Relaxed point defects in Sn4ZrInGaO13 (C2/m)

Each is one defect in a periodic cell, named by the atoms that it adds and removes. Nearby atoms may have rearranged, and its site needn't be the most stable one. Unless it was free, the lattice is the bulk crystal's, which may come from another functional.

O in place of one In atom (Ga6In5O79Sn24Zr6, charge +1, atomic moments summing to 1.7 μB), loosely relaxed in r2SCAN:
120
Lattice="0 9.6237 0 -12.798 4.8119 0.1329 3.6899 4.8119 12.2977" pbc="T T T"
Sn -12.784 14.436 0.162
O -8.774 6.419 0.473
O -8.764 9.621 0.471
O -8.775 12.823 0.473
O -1.93 3.211 0.891
O -1.93 6.417 0.892
O -1.901 9.626 0.924
O -12.22 9.624 1.217
O -12.19 6.447 1.299
O -12.19 12.801 1.299
Ga -8.517 4.808 1.376
Ga -8.546 8.026 1.405
Ga -8.547 11.215 1.408
Sn -3.06 4.814 1.502
Sn -3.05 8.017 1.512
Sn -3.051 11.234 1.512
O -4.282 3.206 2.041
O -6.774 4.812 2.039
O -4.282 6.421 2.041
O -6.785 8.019 2.054
O -4.26 9.625 2.052
O -6.785 11.228 2.054
O -9.697 7.945 2.841
O -9.698 11.301 2.842
O -9.751 14.435 2.78
In -11.235 6.478 3.133
In -11.235 12.77 3.133
Sn -5.995 6.411 3.164
Sn -5.994 9.624 3.157
Sn -5.995 12.836 3.164
O -2.267 4.813 3.408
O 0.99 4.812 3.387
O -2.136 7.982 3.366
O -2.137 11.267 3.366
O 0.345 9.624 3.588
O 0.313 3.638 3.661
O 0.313 5.986 3.661
O -7.758 9.624 4.206
O -5.294 4.812 4.273
O -7.713 6.375 4.253
O -5.314 8.021 4.268
O -5.314 11.226 4.269
O -7.714 12.872 4.253
Zr -1.435 9.625 4.506
Zr -1.695 3.227 4.639
Zr -1.695 6.398 4.639
Sn -8.913 7.987 4.758
Sn -8.913 11.26 4.759
Sn -8.986 14.436 4.815
O -10.235 6.434 5.051
O -10.236 12.813 5.052
O -10.18 9.623 5.318
O -3.328 9.624 5.635
O -3.401 6.406 5.683
O -0.859 7.975 5.691
O -0.859 11.274 5.691
O -3.401 12.843 5.683
O -0.998 4.813 5.788
Sn -4.58 8.049 6.213
Sn -4.58 11.199 6.213
Sn -4.658 14.436 6.247
O -8.19 8.026 6.65
O -5.765 9.624 6.744
O -8.19 11.223 6.651
O -8.196 14.436 6.677
O -5.769 6.445 6.752
O -5.769 12.803 6.753
O 1.111 9.625 7.336
O 1.113 6.405 7.37
O 1.112 12.844 7.369
Sn -0.141 4.813 7.642
Sn -0.128 8.014 7.607
Sn -0.128 11.235 7.607
Zr -7.61 9.624 7.877
Zr -7.605 12.827 7.887
Zr -7.606 16.045 7.887
O -3.784 8.023 8.131
O -3.784 11.225 8.131
O -3.791 14.436 8.129
O -1.367 6.424 8.181
O -1.359 9.624 8.15
O -1.367 12.825 8.181
O -9.376 9.624 8.812
O -9.374 12.82 8.806
O -9.375 16.053 8.804
O -6.881 8.029 9.03
O -6.88 11.218 9.03
O -6.87 14.436 9.022
Sn -3.112 6.418 9.239
Sn -3.098 9.624 9.234
In 2.221 9.625 9.207
Sn -3.112 12.83 9.239
In 2.225 6.415 9.264
In 2.225 12.835 9.264
O 0.672 4.814 9.648
O 0.67 8.019 9.623
O 0.67 11.232 9.623
O -2.305 8.023 10.348
O -2.306 11.226 10.348
O -2.308 14.436 10.345
O -4.802 9.623 10.389
O -4.804 12.831 10.385
O -4.804 16.039 10.385
Sn -6.038 8.02 10.894
Sn -6.038 11.226 10.894
Sn -6.042 14.435 10.9
Ga -0.569 8.023 11.02
Ga -0.569 11.232 11.02
Ga -0.581 14.439 11.032
O 3.006 9.625 11.13
O 3.059 6.413 11.202
O 3.059 12.836 11.202
O -7.184 9.623 11.549
O -7.188 12.824 11.496
O -7.188 16.045 11.497
O -0.333 6.418 11.943
O -0.343 9.627 11.938
O -0.333 12.836 11.943
Sn -9.103 12.861 12.417
Sn -9.102 16.011 12.418

O in place of one In atom (Ga6In5O79Sn24Zr6, charge -1), loosely relaxed in r2SCAN:
120
Lattice="0 9.6237 0 -12.798 4.8119 0.1329 3.6899 4.8119 12.2977" pbc="T T T"
Sn 0.013 3.23 0.071
Sn -12.789 11.179 0.141
O -8.786 6.428 0.443
O -8.76 9.632 0.44
O -8.769 12.85 0.422
O -1.941 3.183 0.926
O -1.947 6.414 0.87
O -1.914 9.612 0.924
O -12.081 6.373 1.189
O -12.212 9.639 1.266
O -12.184 12.801 1.271
Ga -8.55 4.823 1.366
Ga -8.584 8.035 1.395
Ga -8.544 11.242 1.359
Sn -3.048 4.813 1.528
Sn -3.054 8.004 1.539
Sn -3.078 11.209 1.534
O -4.301 3.213 2.025
O -6.803 4.825 2.028
O -4.31 6.414 2.018
O -6.816 8.032 2.043
O -4.316 9.595 2.011
O -6.789 11.235 2.033
O -9.732 7.954 2.807
O -9.653 11.393 2.793
O -9.771 14.463 2.769
In -11.328 6.474 3.144
In -11.266 12.764 3.142
Sn -6.017 6.424 3.158
Sn -6.029 9.624 3.158
Sn -5.996 12.845 3.157
O -2.215 4.878 3.392
O -2.134 7.935 3.376
O -2.345 11.142 3.423
O 0.037 2.997 3.467
O 0.303 9.559 3.592
O 0.599 6.279 4.114
O -11.494 9.866 4.139
O -5.298 4.83 4.248
O -7.738 6.442 4.24
O -7.806 9.647 4.222
O -7.693 12.914 4.249
O -5.324 8.027 4.257
O -5.359 11.217 4.263
Zr -1.505 3.184 4.486
Zr -1.466 9.618 4.519
Zr -1.567 6.375 4.66
Sn -9.026 8.052 4.72
Sn -8.93 11.324 4.72
Sn -8.978 14.493 4.782
O -10.247 6.456 5.065
O -10.193 12.895 5.062
O -10.357 9.804 5.159
O -3.343 6.405 5.693
O -3.346 9.59 5.658
O -3.39 12.82 5.652
O -0.966 4.76 5.796
O -0.92 8.006 5.77
O -0.948 11.195 5.771
Sn -4.556 8.025 6.205
Sn -4.536 11.213 6.187
Sn -4.569 14.41 6.203
O -8.24 8.057 6.608
O -8.193 11.235 6.619
O -8.177 14.453 6.646
O -5.738 6.416 6.725
O -5.749 9.625 6.737
O -5.754 12.812 6.75
O 1.115 6.406 7.389
O 1.118 9.619 7.364
O 1.119 12.827 7.369
Sn -0.132 4.8 7.637
Sn -0.125 8.015 7.634
Sn -0.137 11.222 7.614
Zr -7.602 9.644 7.826
Zr -7.588 12.847 7.844
Zr -7.598 16.062 7.821
O -3.778 8.015 8.146
O -3.766 11.217 8.137
O -3.776 14.429 8.139
O -1.35 6.41 8.212
O -1.337 9.613 8.235
O -1.337 12.823 8.244
O -9.356 9.624 8.811
O -9.366 12.823 8.766
O -9.356 16.047 8.776
O -6.867 8.032 8.974
O -6.886 11.232 9.003
O -6.878 14.459 8.996
Sn -3.102 6.409 9.243
Sn -3.099 9.619 9.249
In 2.247 9.623 9.225
Sn -3.106 12.823 9.245
In 2.242 12.826 9.246
In 2.247 6.418 9.266
O 0.688 4.806 9.65
O 0.681 8.012 9.64
O 0.687 11.225 9.632
O -2.308 8.011 10.374
O -4.813 9.632 10.37
O -2.308 11.221 10.378
O -4.818 12.831 10.365
O -2.311 14.431 10.37
O -4.806 16.039 10.372
Sn -6.048 8.022 10.85
Sn -6.066 11.231 10.876
Sn -6.056 14.438 10.875
Ga -0.562 8.013 11.03
Ga -0.556 11.221 11.025
Ga -0.569 14.424 11.03
O 3.01 9.598 11.15
O 3.026 6.427 11.208
O 3.054 12.81 11.184
O -7.207 9.608 11.469
O -7.202 12.838 11.478
O -7.193 16.05 11.47
O -0.338 6.405 11.948
O -0.331 9.616 11.945
O -0.324 12.825 11.943
Sn 3.688 14.419 12.29

O in place of one In atom (Ga6In5O79Sn24Zr6, charge -3), loosely relaxed in r2SCAN:
120
Lattice="0 9.6237 0 -12.798 4.8119 0.1329 3.6899 4.8119 12.2977" pbc="T T T"
Sn -0.003 3.245 0.035
Sn -0.003 6.385 0.028
O -8.824 6.427 0.414
O -8.778 9.625 0.444
O -8.794 12.849 0.389
O -1.952 3.198 0.906
O -1.952 6.428 0.901
O -1.943 9.629 0.89
O -12.149 6.408 1.213
O -12.169 9.628 1.207
O -12.154 12.854 1.197
Ga -8.599 4.822 1.351
Ga -8.6 8.014 1.389
Ga -8.579 11.253 1.352
Sn -3.065 4.812 1.525
Sn -3.08 8.028 1.525
Sn -3.089 11.225 1.53
O -4.342 3.209 1.971
O -6.824 4.809 1.976
O -4.335 6.42 1.964
O -6.82 8.019 2.003
O -4.353 9.622 1.98
O -6.811 11.233 1.993
O -9.715 11.404 2.747
O -9.812 14.466 2.748
O -9.705 7.943 2.832
Sn -6.013 6.405 3.113
Sn -6.064 9.626 3.138
In -11.363 12.786 3.148
Sn -6.031 12.837 3.128
In -11.34 6.516 3.168
O -2.31 4.814 3.392
O -2.298 8.049 3.388
O -2.302 11.207 3.392
O 0.179 3.152 3.62
O 0.171 6.506 3.591
O 0.243 9.65 3.574
O -5.306 4.809 4.21
O -7.724 6.349 4.165
O -5.387 8.021 4.241
O -7.842 9.645 4.161
O -5.367 11.221 4.231
O -7.74 12.878 4.198
Zr -1.46 3.223 4.497
Zr -1.454 6.406 4.493
Zr -1.506 9.625 4.526
Sn -8.917 7.944 4.725
Sn -9.03 11.307 4.677
Sn -8.986 14.447 4.793
O -10.255 12.918 5.039
O -10.215 6.407 5.065
O -10.502 10.09 5.314
O -3.376 6.44 5.642
O -3.384 9.614 5.658
O -3.371 12.799 5.659
O -0.997 4.816 5.801
O -0.966 8.042 5.783
O -0.98 11.208 5.787
O -9.672 9.186 6.129
Sn -4.503 4.799 6.162
Sn -4.579 8.012 6.188
Sn -4.566 11.218 6.184
O -7.863 7.811 6.528
O -8.142 11.318 6.54
O -5.777 9.628 6.709
O -5.726 12.84 6.737
O -8.155 14.43 6.653
O -5.671 6.358 6.8
O 1.094 6.427 7.407
O 1.094 9.628 7.359
O 1.078 12.821 7.386
Sn -0.147 4.815 7.612
Sn -0.154 8.023 7.618
Zr -7.778 9.576 7.585
Sn -0.163 11.225 7.62
Zr -7.558 12.797 7.831
Zr -7.51 16.004 7.894
O -3.784 8.024 8.145
O -3.78 11.22 8.145
O -3.747 14.422 8.136
O -1.348 6.418 8.259
O -1.351 9.621 8.258
O -1.346 12.831 8.269
O -9.353 16.056 8.748
O -9.361 12.823 8.761
O -9.342 9.625 8.86
O -6.911 11.158 8.933
O -6.91 8.066 8.968
O -6.839 14.378 9.029
Sn -3.123 6.412 9.239
In 2.239 6.426 9.247
Sn -3.122 9.621 9.25
In 2.257 9.63 9.193
In 2.238 12.824 9.232
Sn -3.118 12.825 9.25
O 0.682 4.811 9.638
O 0.676 8.031 9.632
O 0.678 11.223 9.629
O -2.326 8.017 10.384
O -4.824 9.627 10.374
O -2.321 11.221 10.387
O -4.823 12.819 10.371
O -2.331 14.436 10.394
O -4.833 16.037 10.357
Sn -6.094 8.032 10.819
Sn -6.102 11.216 10.803
Sn -6.062 14.426 10.902
Ga -0.57 8.023 11.014
Ga -0.564 11.227 11.015
Ga -0.575 14.437 11.011
O 2.971 9.626 11.141
O 3.008 6.444 11.192
O 3.007 12.813 11.184
O -7.222 12.817 11.447
O -7.221 16.044 11.437
O -7.227 9.627 11.47
O -0.335 6.417 11.926
O -0.336 9.624 11.934
O -0.334 12.834 11.926
Sn 3.672 4.819 12.271

O in place of one In atom (Ga6In5O79Sn24Zr6, charge -2, atomic moments summing to 0.9 μB), loosely relaxed in r2SCAN:
120
Lattice="0 9.6237 0 -12.798 4.8119 0.1329 3.6899 4.8119 12.2977" pbc="T T T"
Sn 0.013 3.246 0.039
Sn 0.013 6.377 0.039
O -8.773 6.416 0.418
O -8.773 9.63 0.439
O -8.773 12.843 0.417
O -1.934 3.193 0.91
O -1.934 6.431 0.911
O -1.917 9.624 0.909
O -12.1 6.401 1.19
O -12.132 9.624 1.203
O -12.099 12.847 1.188
Ga -8.56 4.818 1.367
Ga -8.574 8.022 1.364
Ga -8.573 11.239 1.364
Sn -3.048 4.812 1.528
Sn -3.07 8.028 1.538
Sn -3.071 11.22 1.538
O -4.326 3.204 1.97
O -6.801 4.812 2.008
O -4.325 6.42 1.97
O -6.818 8.026 2.042
O -4.346 9.624 1.978
O -6.816 11.223 2.04
O -9.671 7.876 2.802
O -9.672 11.376 2.801
O -9.774 14.436 2.76
Sn -5.986 6.408 3.136
Sn -5.988 12.839 3.138
In -11.336 6.501 3.157
Sn -6.04 9.625 3.151
In -11.337 12.748 3.156
O -2.324 4.812 3.406
O -2.316 8.055 3.411
O -2.315 11.193 3.41
O 0.117 3.112 3.52
O 0.116 6.514 3.516
O 0.273 9.624 3.572
O -5.289 4.811 4.225
O -7.684 6.348 4.232
O -7.872 9.626 4.218
O -7.687 12.897 4.234
O -5.378 8.035 4.26
O -5.378 11.213 4.26
Zr -1.466 3.221 4.499
Zr -1.466 6.402 4.499
Zr -1.483 9.624 4.525
Sn -8.909 7.916 4.7
Sn -8.918 11.331 4.702
Sn -8.99 14.435 4.766
O -10.21 6.383 5.061
O -10.214 12.867 5.062
O -10.666 8.955 5.293
O -10.675 10.289 5.278
O -3.379 6.428 5.679
O -3.359 9.623 5.679
O -3.378 12.819 5.68
O -0.936 4.812 5.783
O -0.942 8.032 5.777
O -0.942 11.215 5.778
Sn -4.53 4.811 6.181
Sn -4.537 8.019 6.193
Sn -4.537 11.227 6.193
O -8.177 8.024 6.601
O -8.182 11.221 6.602
O -8.182 14.436 6.64
O -5.75 6.412 6.737
O -5.749 9.623 6.728
O -5.751 12.834 6.736
O 1.105 6.417 7.411
O 1.112 9.623 7.368
O 1.104 12.829 7.412
Sn -0.151 4.812 7.624
Sn -0.144 8.022 7.616
Sn -0.144 11.224 7.616
Zr -7.589 9.623 7.816
Zr -7.581 12.834 7.824
Zr -7.581 16.036 7.826
O -3.78 14.435 8.149
O -1.346 6.418 8.248
O -3.784 8.023 8.157
O -1.342 9.623 8.248
O -3.784 11.224 8.157
O -1.345 12.829 8.247
O -9.357 9.622 8.786
O -9.355 12.82 8.768
O -9.355 16.05 8.769
O -6.868 8.026 8.978
O -6.868 11.222 8.977
O -6.873 14.435 8.994
Sn -3.109 6.416 9.245
In 2.249 9.623 9.215
Sn -3.109 12.832 9.245
In 2.242 6.419 9.253
Sn -3.102 9.624 9.251
In 2.242 12.825 9.253
O 0.687 4.811 9.646
O 0.678 8.021 9.633
O 0.678 11.224 9.633
O -2.313 8.019 10.386
O -4.812 9.625 10.37
O -2.313 11.229 10.385
O -4.81 12.838 10.375
O -2.315 14.436 10.382
O -4.811 16.037 10.375
Sn -6.056 8.022 10.853
Sn -6.056 11.23 10.852
Sn -6.068 14.438 10.873
Ga -0.559 8.021 11.024
Ga -0.559 11.228 11.024
Ga -0.566 14.437 11.023
O 2.981 9.624 11.147
O 3.03 6.435 11.19
O 3.029 12.814 11.191
O -7.21 9.626 11.436
O -7.199 12.824 11.448
O -7.2 16.051 11.447
O -0.322 6.415 11.935
O -0.322 9.624 11.94
O -0.321 12.835 11.935
Sn -9.104 9.625 12.412

Ga in place of one O atom (Ga7In6O77Sn24Zr6, charge +1), loosely relaxed in r2SCAN:
120
Lattice="0 9.6237 0 -12.798 4.8119 0.1329 3.6899 4.8119 12.2977" pbc="T T T"
Sn -0.013 3.212 0.003
Sn -0.013 6.411 0.003
Sn -0.093 9.623 0.032
Ga -6.869 4.805 0.236
O -8.827 6.363 0.521
O -8.816 9.627 0.544
O -8.825 12.892 0.522
O -1.908 3.195 0.947
O -1.908 6.429 0.947
O -1.949 9.623 0.955
O -12.174 6.413 1.262
O -12.145 9.623 1.25
O -12.174 12.833 1.262
Ga -9.769 4.817 1.373
Ga -8.574 7.99 1.436
Ga -8.574 11.264 1.437
Sn -3.052 4.812 1.541
Sn -3.102 8.012 1.554
Sn -3.102 11.234 1.554
O -4.323 3.219 2.027
O -4.323 6.405 2.027
O -4.344 9.623 2.026
O -6.832 8 2.086
O -6.831 11.247 2.086
O -6.786 4.81 2.193
O -9.835 7.994 2.821
O -9.835 11.253 2.821
In -11.446 6.429 3.246
Sn -6.01 6.407 3.23
In -11.375 9.622 3.207
Sn -6.04 9.623 3.183
In -11.446 12.816 3.246
Sn -6.009 12.838 3.231
O -2.279 4.811 3.42
O -2.289 8.018 3.421
O -2.289 11.228 3.421
O 0.203 3.226 3.647
O 0.204 6.396 3.647
O 0.18 9.623 3.627
O -7.793 6.405 4.246
O -7.794 9.623 4.224
O -7.794 12.84 4.246
O -5.355 8.026 4.299
O -5.355 11.219 4.3
O -5.339 4.811 4.356
Zr -1.582 3.21 4.585
Zr -1.582 6.413 4.585
Zr -1.604 9.623 4.588
Sn -9.001 8.015 4.821
Sn -9.002 11.229 4.822
Sn -8.912 14.435 4.934
O -10.239 6.351 5.022
O -10.239 12.894 5.022
O -10.249 9.622 5.081
O -3.389 6.423 5.712
O -3.396 9.623 5.714
O -3.39 12.825 5.712
O -0.972 4.811 5.774
O -0.957 8.022 5.765
O -0.958 11.224 5.765
Sn -4.588 8.018 6.241
Sn -4.588 11.229 6.241
Sn -4.571 14.437 6.261
O -8.203 7.988 6.684
O -8.202 11.258 6.684
O -5.769 6.42 6.801
O -5.782 9.623 6.77
O -5.768 12.827 6.801
O -8.173 14.434 6.761
O 1.124 6.417 7.346
O 1.125 12.83 7.346
O 1.124 9.623 7.355
Sn -0.127 4.811 7.61
Sn -0.129 8.017 7.608
Sn -0.129 11.23 7.607
Zr -7.622 9.622 7.842
Zr -7.566 12.825 7.95
Zr -7.566 16.045 7.949
O -1.336 6.411 8.211
O -3.803 8.015 8.175
O -1.335 9.624 8.211
O -3.804 11.233 8.175
O -1.336 12.836 8.213
O -3.792 14.436 8.181
O -9.368 9.624 8.816
O -9.35 12.83 8.852
O -9.35 16.041 8.852
O -6.901 8.061 9.079
O -6.901 11.185 9.079
O -6.849 14.435 9.085
In 2.227 6.414 9.232
Sn -3.09 9.624 9.224
In 2.232 9.623 9.238
In 2.227 12.834 9.232
Sn -3.085 6.41 9.252
Sn -3.085 12.839 9.252
O 0.69 4.812 9.633
O 0.701 8.015 9.621
O 0.701 11.232 9.621
O -2.27 8 10.336
O -2.273 11.248 10.338
O -4.82 9.624 10.388
O -4.78 12.836 10.442
O -2.296 14.436 10.38
O -4.78 16.037 10.442
Sn -6.026 8 10.898
Sn -6.026 11.248 10.897
Ga -0.53 8.016 11.016
Ga -0.531 11.234 11.014
Sn -6.028 14.436 10.953
Ga -0.554 14.437 11.027
O 3.042 6.406 11.186
O 3.021 9.624 11.195
O 3.042 12.841 11.185
O -7.199 12.826 11.525
O -7.198 16.047 11.526
O -7.091 9.624 11.779
O -0.302 6.417 11.944
O -0.231 9.625 11.92
O -0.302 12.832 11.944

Ga in place of one O atom (Ga7In6O77Sn24Zr6, charge +3), loosely relaxed in r2SCAN:
120
Lattice="0 9.6237 0 -12.798 4.8119 0.1329 3.6899 4.8119 12.2977" pbc="T T T"
Sn -12.771 14.436 0.19
O -8.826 6.42 0.538
O -8.841 9.622 0.515
O -8.827 12.824 0.538
O -1.894 3.203 0.868
O -1.895 6.424 0.867
O -1.897 9.626 0.903
O -12.185 9.623 1.166
O -12.166 6.455 1.27
O -12.168 12.792 1.269
Ga -8.543 4.81 1.44
Ga -8.548 8.026 1.415
Ga -8.548 11.218 1.416
Sn -3.036 4.813 1.472
Sn -3.044 8.018 1.499
Sn -3.045 11.234 1.499
O -4.276 3.214 1.986
O -6.777 4.811 2.023
O -4.275 6.413 1.986
O -4.289 9.625 1.992
O -6.814 8.028 2.075
O -6.814 11.218 2.074
O -9.806 14.435 2.831
O -9.789 8.086 2.861
O -9.79 11.16 2.861
In -11.38 9.624 3.032
Sn -5.958 6.403 3.137
Sn -5.961 12.843 3.138
In -11.353 6.424 3.223
Sn -5.978 9.624 3.155
In -11.353 12.822 3.222
O -2.178 4.813 3.338
O -2.21 8.004 3.365
O -2.211 11.244 3.366
O 0.26 9.623 3.632
O 0.347 3.265 3.746
O 0.348 6.357 3.749
O -7.724 6.363 4.171
O -7.811 9.623 4.213
O -7.727 12.88 4.171
O -5.291 4.811 4.254
O -5.351 8.021 4.274
O -5.35 11.226 4.273
Zr -1.538 3.219 4.537
Zr -1.537 6.406 4.538
Zr -1.546 9.625 4.518
Sn -8.834 7.94 4.768
Sn -8.84 11.304 4.771
Sn -8.971 14.435 4.829
O -10.186 6.447 5.095
O -10.189 12.801 5.096
O -3.352 6.412 5.654
O -0.932 8.017 5.736
O -3.359 9.624 5.655
O -0.931 11.232 5.735
O -3.352 12.836 5.654
O -1.007 4.812 5.803
Sn -4.551 4.812 6.208
Sn -4.526 8.008 6.201
Sn -4.527 11.24 6.201
O -8.107 8.029 6.641
Ga -10.527 9.631 6.615
O -8.104 11.22 6.642
O -5.729 9.623 6.735
O -8.155 14.435 6.676
O -5.734 6.42 6.768
O -5.733 12.829 6.769
O 1.085 3.383 7.266
O 1.083 6.248 7.268
O 1.126 9.625 7.293
Sn -0.143 8.04 7.571
Sn -0.143 11.211 7.571
Sn -0.398 4.814 7.733
Zr -7.432 9.624 7.858
Zr -7.56 12.836 7.89
Zr -7.56 16.035 7.889
O -3.723 14.436 8.141
O -1.37 6.499 8.238
O -3.803 8.028 8.161
O -1.338 9.625 8.213
O -3.803 11.221 8.16
O -1.369 12.752 8.237
O -9.552 9.626 8.367
O -9.392 12.783 8.733
O -9.392 16.09 8.733
O -6.888 14.437 9.049
O -6.915 8.043 9.072
O -6.914 11.203 9.072
In 2.259 9.625 9.157
Sn -3.145 6.435 9.281
In 2.205 6.405 9.262
Sn -3.103 9.625 9.258
Sn -3.145 12.814 9.281
In 2.206 12.846 9.26
O 0.691 7.99 9.546
O 0.691 11.262 9.546
O 0.653 4.814 9.626
O -2.284 14.437 10.334
O -2.316 8.025 10.381
O -4.814 9.623 10.419
O -2.315 11.225 10.382
O -4.826 12.834 10.432
O -4.826 16.036 10.432
Sn -6.047 8.026 10.937
Sn -6.047 11.219 10.937
Sn -6.07 14.434 10.921
Ga -0.555 8.024 10.974
Ga -0.554 11.233 10.974
O 3.092 6.363 11.136
O 3.034 9.624 11.105
O 3.092 12.885 11.136
Ga -0.572 14.44 11.061
O -7.213 12.824 11.502
O -7.213 16.045 11.502
O -7.193 9.623 11.555
O -0.285 6.435 11.91
O -0.258 9.628 11.867
O -0.286 12.822 11.911
Sn -9.126 12.822 12.362
Sn -9.126 16.048 12.361

Ga in place of one O atom (Ga7In6O77Sn24Zr6, charge +5), loosely relaxed in r2SCAN:
120
Lattice="0 9.6237 0 -12.798 4.8119 0.1329 3.6899 4.8119 12.2977" pbc="T T T"
Sn -12.718 14.436 0.23
O -8.82 6.418 0.504
O -8.833 9.623 0.461
O -8.819 12.83 0.504
O -1.848 3.208 0.907
O -1.849 6.416 0.906
O -1.842 9.624 0.954
O -12.1 9.625 1.141
O -12.066 6.462 1.268
O -12.068 12.787 1.268
Ga -8.534 4.812 1.417
Ga -8.558 8.033 1.359
Ga -8.555 11.214 1.358
Sn -3.007 4.812 1.475
Sn -3.006 8.018 1.496
Sn -3.005 11.229 1.496
O -4.254 3.203 1.951
O -6.769 4.812 2.001
O -4.254 6.42 1.951
O -4.275 9.624 1.957
O -6.852 8.023 2.095
O -6.851 11.225 2.095
O -9.781 14.436 2.82
O -9.767 8.112 2.854
O -9.765 11.136 2.852
In -11.41 9.624 3.031
Sn -5.919 6.396 3.098
Sn -5.954 9.624 3.107
Sn -5.918 12.853 3.097
In -11.374 6.429 3.241
In -11.373 12.819 3.24
O -2.182 4.812 3.356
O -2.217 8.005 3.388
O -2.217 11.243 3.388
O 0.258 9.623 3.648
O 0.351 3.274 3.765
O 0.352 6.351 3.766
O -5.237 4.812 4.204
O -7.632 6.302 4.231
O -5.373 8.029 4.249
O -7.818 9.624 4.235
O -5.373 11.22 4.249
O -7.631 12.947 4.232
Zr -1.551 9.624 4.534
Zr -1.554 3.223 4.558
Zr -1.554 6.403 4.557
Sn -8.734 11.375 4.648
Sn -8.735 7.874 4.652
Sn -8.995 14.436 4.793
O -10.153 6.473 5.05
O -10.152 12.775 5.049
O -3.39 6.402 5.661
O -0.911 8.01 5.746
O -3.394 9.625 5.655
O -0.91 11.238 5.746
O -3.391 12.848 5.661
O -1.003 4.813 5.799
Sn -4.551 8.003 6.174
Sn -4.551 11.247 6.174
Sn -4.623 14.437 6.186
O -8.629 8.288 6.644
O -8.636 10.956 6.64
O -5.854 6.459 6.705
O -5.815 9.625 6.69
O -5.855 12.791 6.705
O -8.264 14.437 6.674
Ga -10.159 9.629 7.113
O 1.255 3.448 7.293
O 1.251 6.186 7.297
O 1.158 9.625 7.312
Sn -0.122 8.046 7.574
Sn -0.124 11.2 7.574
Sn -0.298 4.813 7.675
Zr -7.665 12.862 7.875
Zr -7.666 16.014 7.871
Zr -7.361 9.625 7.968
O -3.811 8.026 8.119
O -3.81 11.223 8.119
O -3.78 14.436 8.107
O -1.312 6.477 8.203
O -1.33 9.623 8.194
O -1.311 12.771 8.201
O -9.418 9.626 8.814
O -9.421 12.761 8.792
O -9.421 16.112 8.792
O -6.895 7.986 8.992
O -6.894 11.264 8.991
O -6.97 14.438 8.983
Sn -3.128 6.429 9.22
Sn -3.1 9.624 9.217
In 2.237 9.625 9.209
Sn -3.127 12.82 9.22
In 2.143 6.437 9.438
In 2.144 12.813 9.435
O 0.639 4.813 9.641
O 0.661 8.003 9.563
O 0.661 11.246 9.562
O -2.331 8.017 10.344
O -4.845 9.624 10.332
O -2.33 11.231 10.344
O -2.3 14.436 10.294
O -4.83 12.84 10.366
O -4.83 16.033 10.367
Sn -6.029 8.016 10.912
Sn -6.029 11.232 10.912
Sn -6.062 14.436 10.865
Ga -0.594 8.02 11
Ga -0.593 11.222 11
O 3.044 9.625 11.133
Ga -0.609 14.435 11.064
O 3.083 6.373 11.24
O 3.082 12.877 11.239
O -7.21 12.828 11.439
O -7.21 16.045 11.441
O -7.203 9.624 11.452
O -0.264 6.425 11.904
O -0.26 9.622 11.878
O -0.264 12.819 11.903
Sn -9.089 12.828 12.388
Sn -9.09 16.045 12.387
